Relaxed crystal structures

YSc4Zr (Amm2), relaxed in r2SCAN:
{"group": "Amm2", "cell": {"a": 5.31, "b": 3.336, "c": 17.508}, "sites": [["Y", "2a", 0, 0, 0], ["Sc", "2a", 0, 0, 0.329], ["Sc", "2a", 0, 0, 0.6721], ["Sc", "2b", 0.5, 0, 0.1158], ["Sc", "2b", 0.5, 0, 0.4365], ["Zr", "2b", 0.5, 0, 0.7781]]}

Zr5Ge4 (P21/c), no spin, relaxed in r2SCAN:
{"group": "P2_1/c", "cell": {"a": 7.256, "b": 7.252, "c": 7.022, "beta": 109.71}, "sites": [["Zr", "4e", 0.31, 0.1747, 0.4379], ["Zr", "2a", 0, 0, 0], ["Zr", "4e", 0.2523, 0.6774, 0.257], ["Ge", "4e", 0.0169, 0.1314, 0.6337], ["Ge", "4e", 0.4211, 0.5302, 0.6558]]}
